Relaxed crystal structures

GaPCl8 (P-4m2), relaxed in r2SCAN+D4:
{"group": "P-4m2", "cell": {"a": 7.181, "c": 5.154}, "sites": [["Ga", "1a", 0, 0, 0], ["P", "1c", 0.5, 0.5, 0.5], ["Cl", "4j", 0.2589, 0, 0.2228], ["Cl", "4k", 0.2796, 0.5, 0.2802]]}

GaPBr4Cl4 (P-4m2), relaxed in r2SCAN+D4:
{"group": "P-4m2", "cell": {"a": 7.56, "c": 5.238}, "sites": [["Ga", "1a", 0, 0, 0], ["P", "1c", 0.5, 0.5, 0.5], ["Br", "4j", 0.2654, 0, 0.2293], ["Cl", "4k", 0.2905, 0.5, 0.2832]]}

GaSeCl7 (R3m), relaxed in r2SCAN+D4:
{"group": "R3m", "cell": {"a": 7.325, "c": 17.853}, "sites": [["Ga", "3a", 0, 0, 0], ["Se", "3a", 0, 0, 0.3933], ["Cl", "3a", 0, 0, 0.1196], ["Cl", "9b", 0.1478, 0.8522, 0.4532], ["Cl", "9b", 0.16, 0.84, 0.9516]]}

GaSeBr4Cl3 (R3m), relaxed in r2SCAN+D4:
{"group": "R3m", "cell": {"a": 7.601, "c": 18.792}, "sites": [["Ga", "3a", 0, 0, 0], ["Se", "3a", 0, 0, 0.3924], ["Br", "3a", 0, 0, 0.1212], ["Cl", "9b", 0.143, 0.857, 0.4503], ["Br", "9b", 0.1644, 0.8356, 0.9496]]}

GaPBr4Cl4 (I-4), relaxed in r2SCAN+D4:
{"group": "I-4", "cell": {"a": 9.245, "c": 7.542}, "sites": [["P", "2a", 0, 0, 0], ["Ga", "2c", 0, 0.5, 0.25], ["Cl", "8g", 0.1686, 0.0347, 0.1484], ["Br", "8g", 0.2982, 0.0501, 0.5735]]}

GaPBr4Cl4 (P-4m2), relaxed in r2SCAN+rVV10:
{"group": "P-4m2", "cell": {"a": 7.524, "c": 5.144}, "sites": [["Ga", "1a", 0, 0, 0], ["P", "1c", 0.5, 0.5, 0.5], ["Br", "4j", 0.2671, 0, 0.2322], ["Cl", "4k", 0.2893, 0.5, 0.2792]]}

GaPBr4Cl4 (I-4), relaxed in r2SCAN+rVV10:
{"group": "I-4", "cell": {"a": 9.11, "c": 7.55}, "sites": [["P", "2a", 0, 0, 0], ["Ga", "2c", 0, 0.5, 0.25], ["Cl", "8g", 0.1713, 0.0352, 0.1479], ["Br", "8g", 0.2951, 0.0493, 0.5735]]}
